Relaxed surfaces of Ru3Ge2O10 (P-421m)

Miller indices refer to the conventional cell with roughly a = 4.5 Å, c = 15.1 Å. A slab's termination, or an adsorbate's site, needn't be the most stable one. Unless it was free, the lattice is the bulk crystal's, which may come from another functional.

A (110) slab (12 Ge, 60 O and 18 Ru atoms, net moment 7.6 μB), relaxed in RPBE:
90
Lattice="6.4254 0 0 0 15.3258 0 0 0 23.3533" pbc="T T F"
O 1.606 3.939 7.231
O 1.606 6.97 7.185
O 1.606 9.89 7.206
O 1.606 12.951 7.213
O 1.606 0.784 7.343
Ge 1.606 5.507 8.284
O 3.609 5.509 8.299
O 6.029 5.509 8.299
O 3.628 8.424 8.286
O 6.01 8.424 8.286
Ru 1.606 11.39 8.319
O 3.623 11.354 8.306
O 6.015 11.354 8.306
Ru 1.606 2.411 8.411
O 3.599 2.364 8.429
O 6.039 2.364 8.429
Ge 1.606 8.364 8.378
Ru 1.606 14.533 8.373
O 3.611 14.522 8.413
O 6.027 14.522 8.413
Ru 4.819 3.944 8.544
Ru 4.819 0.779 8.551
Ge 4.819 6.952 8.576
Ge 4.819 9.872 8.595
Ru 4.819 12.932 8.555
O 1.606 0.784 9.714
O 1.606 3.933 9.716
O 1.606 6.915 9.707
O 1.606 9.822 9.693
O 1.606 12.943 9.716
O 4.819 0.785 10.44
O 4.819 3.932 10.437
O 4.819 6.943 10.44
O 4.819 9.845 10.428
O 4.819 12.979 10.432
Ru 1.606 0.762 11.677
O 0.368 2.343 11.677
O 2.845 2.343 11.677
Ru 4.819 2.354 11.677
Ru 1.606 3.878 11.677
O 0.317 5.465 11.677
O 2.895 5.465 11.677
Ge 4.819 5.461 11.677
Ge 1.606 6.91 11.677
O 0.348 8.401 11.677
O 2.865 8.401 11.677
Ge 4.819 8.409 11.677
Ge 1.606 9.855 11.677
O 0.372 11.37 11.677
O 2.841 11.37 11.677
Ru 4.819 11.433 11.677
Ru 1.606 12.94 11.677
O 0.368 14.526 11.677
O 2.844 14.526 11.677
Ru 4.819 14.552 11.677
O 4.819 0.785 12.913
O 4.819 3.932 12.916
O 4.819 6.943 12.913
O 4.819 9.845 12.925
O 4.819 12.979 12.921
O 1.606 0.784 13.639
O 1.606 3.933 13.638
O 1.606 6.915 13.646
O 1.606 12.943 13.637
O 1.606 9.822 13.661
Ru 4.819 0.779 14.802
Ru 4.819 3.944 14.809
Ge 4.819 6.952 14.777
Ge 4.819 9.872 14.758
Ru 4.819 12.932 14.798
Ru 1.606 2.411 14.942
O 3.599 2.364 14.924
O 6.039 2.364 14.924
O 3.611 14.522 14.94
O 6.027 14.522 14.94
Ge 1.606 8.364 14.976
Ru 1.606 11.39 15.035
O 3.623 11.354 15.048
O 6.015 11.354 15.048
Ru 1.606 14.533 14.981
Ge 1.606 5.507 15.07
O 3.609 5.509 15.054
O 6.029 5.509 15.054
O 3.628 8.424 15.067
O 6.01 8.424 15.067
O 1.606 0.784 16.01
O 1.606 3.939 16.122
O 1.606 9.89 16.147
O 1.606 12.951 16.14
O 1.606 6.97 16.169

A (110) slab with O added as an adsorbate (12 Ge, 61 O and 18 Ru atoms, net moment 8 μB), relaxed in RPBE with the first 55 atoms held:
91
Lattice="6.4254 0 0 0 15.3258 0 0 0 23.3533" pbc="T T F"
O 1.606 6.97 5.935
O 1.606 3.939 5.981
O 1.606 9.89 5.956
O 1.606 12.951 5.963
O 1.606 0.784 6.093
Ge 1.606 5.507 7.034
O 3.609 5.509 7.049
O 6.029 5.509 7.049
O 3.628 8.424 7.036
O 6.01 8.424 7.036
Ge 1.606 8.364 7.128
Ru 1.606 11.39 7.069
O 3.623 11.354 7.056
O 6.015 11.354 7.056
Ru 1.606 14.533 7.123
Ru 1.606 2.411 7.161
O 3.599 2.364 7.179
O 6.039 2.364 7.179
O 3.611 14.522 7.163
O 6.027 14.522 7.163
Ru 4.819 0.779 7.301
Ru 4.819 3.944 7.294
Ge 4.819 6.952 7.326
Ge 4.819 9.872 7.345
Ru 4.819 12.932 7.305
O 1.606 9.822 8.443
O 1.606 0.784 8.464
O 1.606 3.933 8.466
O 1.606 6.915 8.457
O 1.606 12.943 8.466
O 4.819 0.785 9.19
O 4.819 3.932 9.187
O 4.819 6.943 9.19
O 4.819 9.845 9.178
O 4.819 12.979 9.182
Ru 1.606 0.762 10.427
O 0.368 2.343 10.427
O 2.845 2.343 10.427
Ru 4.819 2.354 10.427
Ru 1.606 3.878 10.427
O 0.317 5.465 10.427
O 2.895 5.465 10.427
Ge 4.819 5.461 10.427
Ge 1.606 6.91 10.427
O 0.348 8.401 10.427
O 2.865 8.401 10.427
Ge 4.819 8.409 10.427
Ge 1.606 9.855 10.427
O 0.372 11.37 10.427
O 2.841 11.37 10.427
Ru 4.819 11.433 10.427
Ru 1.606 12.94 10.427
O 0.368 14.526 10.427
O 2.844 14.526 10.427
Ru 4.819 14.552 10.427
O 4.819 0.783 11.647
O 4.819 6.961 11.644
O 4.819 3.954 11.679
O 4.819 9.846 11.674
O 4.819 12.979 11.671
O 1.606 0.783 12.388
O 1.606 3.939 12.37
O 1.606 6.917 12.394
O 1.606 9.819 12.41
O 1.606 12.932 12.392
Ru 4.819 0.783 13.519
Ge 4.819 6.945 13.488
Ge 4.819 9.864 13.508
Ru 4.819 12.929 13.549
Ru 1.606 2.412 13.673
O 3.599 2.362 13.664
O 6.039 2.362 13.664
O 3.608 5.514 13.734
O 6.03 5.514 13.734
Ge 1.606 8.358 13.741
Ru 1.606 14.537 13.706
O 3.606 14.527 13.669
O 6.032 14.527 13.669
Ge 1.606 5.504 13.789
O 3.63 8.41 13.81
O 6.008 8.41 13.81
O 3.623 11.347 13.793
O 6.015 11.347 13.793
Ru 1.606 11.374 13.77
Ru 4.819 3.932 13.905
O 1.606 0.804 14.755
O 1.606 3.932 14.841
O 1.606 12.949 14.836
O 1.606 6.946 14.914
O 1.606 9.875 14.903
O 4.819 3.894 15.597

A (110) slab with O2H added as an adsorbate (12 Ge, 1 H, 62 O and 18 Ru atoms, net moment 7.9 μB), relaxed in RPBE with the first 55 atoms held:
93
Lattice="6.4254 0 0 0 15.3258 0 0 0 23.3533" pbc="T T F"
O 1.606 6.97 5.935
O 1.606 3.939 5.981
O 1.606 9.89 5.956
O 1.606 12.951 5.963
O 1.606 0.784 6.093
Ge 1.606 5.507 7.034
O 3.609 5.509 7.049
O 6.029 5.509 7.049
O 3.628 8.424 7.036
O 6.01 8.424 7.036
Ge 1.606 8.364 7.128
Ru 1.606 11.39 7.069
O 3.623 11.354 7.056
O 6.015 11.354 7.056
Ru 1.606 14.533 7.123
Ru 1.606 2.411 7.161
O 3.599 2.364 7.179
O 6.039 2.364 7.179
O 3.611 14.522 7.163
O 6.027 14.522 7.163
Ru 4.819 0.779 7.301
Ru 4.819 3.944 7.294
Ge 4.819 6.952 7.326
Ge 4.819 9.872 7.345
Ru 4.819 12.932 7.305
O 1.606 9.822 8.443
O 1.606 0.784 8.464
O 1.606 3.933 8.466
O 1.606 6.915 8.457
O 1.606 12.943 8.466
O 4.819 0.785 9.19
O 4.819 3.932 9.187
O 4.819 6.943 9.19
O 4.819 9.845 9.178
O 4.819 12.979 9.182
Ru 1.606 0.762 10.427
O 0.368 2.343 10.427
O 2.845 2.343 10.427
Ru 4.819 2.354 10.427
Ru 1.606 3.878 10.427
O 0.317 5.465 10.427
O 2.895 5.465 10.427
Ge 4.819 5.461 10.427
Ge 1.606 6.91 10.427
O 0.348 8.401 10.427
O 2.865 8.401 10.427
Ge 4.819 8.409 10.427
Ge 1.606 9.855 10.427
O 0.372 11.37 10.427
O 2.841 11.37 10.427
Ru 4.819 11.433 10.427
Ru 1.606 12.94 10.427
O 0.368 14.526 10.427
O 2.844 14.526 10.427
Ru 4.819 14.552 10.427
O 4.823 0.783 11.707
O 4.822 3.937 11.654
O 4.82 6.943 11.662
O 4.82 9.844 11.675
O 4.82 12.979 11.655
O 1.607 0.783 12.379
O 1.605 3.938 12.385
O 1.606 6.915 12.397
O 1.607 9.822 12.412
O 1.606 12.938 12.384
Ru 4.82 3.943 13.54
Ge 4.82 6.951 13.526
Ge 4.82 9.873 13.507
Ru 4.82 12.938 13.527
O 3.591 2.386 13.644
Ru 4.82 0.794 13.687
Ru 1.608 2.412 13.677
O 6.049 2.386 13.656
Ge 1.607 8.362 13.725
Ru 1.608 14.531 13.709
O 3.602 14.501 13.669
O 6.037 14.507 13.671
Ge 1.607 5.505 13.824
O 3.611 5.509 13.799
O 6.029 5.509 13.803
O 3.629 8.425 13.818
O 6.011 8.425 13.819
Ru 1.607 11.388 13.787
O 3.625 11.357 13.793
O 6.015 11.358 13.792
O 1.608 0.784 14.737
O 1.611 3.939 14.868
O 1.608 6.97 14.921
O 1.607 9.889 14.9
O 1.607 12.947 14.882
O 4.749 0.735 15.599
O 4.798 2.015 16.259
H 4.514 1.751 17.157

A (110) slab with O2H added as an adsorbate (12 Ge, 1 H, 62 O and 18 Ru atoms, net moment 6.5 μB), relaxed in RPBE with the first 55 atoms held:
93
Lattice="6.4254 0 0 0 15.3258 0 0 0 23.3533" pbc="T T F"
O 1.606 6.97 5.935
O 1.606 3.939 5.981
O 1.606 9.89 5.956
O 1.606 12.951 5.963
O 1.606 0.784 6.093
Ge 1.606 5.507 7.034
O 3.609 5.509 7.049
O 6.029 5.509 7.049
O 3.628 8.424 7.036
O 6.01 8.424 7.036
Ge 1.606 8.364 7.128
Ru 1.606 11.39 7.069
O 3.623 11.354 7.056
O 6.015 11.354 7.056
Ru 1.606 14.533 7.123
Ru 1.606 2.411 7.161
O 3.599 2.364 7.179
O 6.039 2.364 7.179
O 3.611 14.522 7.163
O 6.027 14.522 7.163
Ru 4.819 0.779 7.301
Ru 4.819 3.944 7.294
Ge 4.819 6.952 7.326
Ge 4.819 9.872 7.345
Ru 4.819 12.932 7.305
O 1.606 9.822 8.443
O 1.606 0.784 8.464
O 1.606 3.933 8.466
O 1.606 6.915 8.457
O 1.606 12.943 8.466
O 4.819 0.785 9.19
O 4.819 3.932 9.187
O 4.819 6.943 9.19
O 4.819 9.845 9.178
O 4.819 12.979 9.182
Ru 1.606 0.762 10.427
O 0.368 2.343 10.427
O 2.845 2.343 10.427
Ru 4.819 2.354 10.427
Ru 1.606 3.878 10.427
O 0.317 5.465 10.427
O 2.895 5.465 10.427
Ge 4.819 5.461 10.427
Ge 1.606 6.91 10.427
O 0.348 8.401 10.427
O 2.865 8.401 10.427
Ge 4.819 8.409 10.427
Ge 1.606 9.855 10.427
O 0.372 11.37 10.427
O 2.841 11.37 10.427
Ru 4.819 11.433 10.427
Ru 1.606 12.94 10.427
O 0.368 14.526 10.427
O 2.844 14.526 10.427
Ru 4.819 14.552 10.427
O 4.82 0.791 11.66
O 4.82 3.931 11.667
O 4.819 6.938 11.66
O 4.822 9.835 11.667
O 4.806 12.969 11.69
O 1.602 0.803 12.389
O 1.601 3.946 12.395
O 1.601 6.912 12.398
O 1.6 9.824 12.404
O 1.605 12.956 12.38
Ru 4.809 0.773 13.544
Ge 4.813 6.949 13.524
Ge 4.813 9.869 13.495
Ru 4.812 3.94 13.558
Ru 1.598 2.411 13.729
O 3.599 2.364 13.693
O 6.024 2.363 13.703
O 3.602 11.331 13.739
Ru 1.605 11.353 13.715
Ru 4.809 12.944 13.725
Ru 1.601 14.545 13.675
O 3.577 14.544 13.672
O 6.042 14.532 13.69
Ge 1.6 5.499 13.789
O 3.603 5.501 13.794
O 6.023 5.501 13.798
Ge 1.599 8.348 13.764
O 3.622 8.412 13.805
O 6.002 8.414 13.817
O 6.027 11.342 13.753
O 1.601 0.808 14.743
O 1.602 3.937 14.873
O 1.601 6.932 14.924
O 1.613 9.867 14.881
O 1.625 12.948 15.018
H 0.858 12.959 15.662
O 4.751 12.979 15.678
O 5.785 13.035 16.464
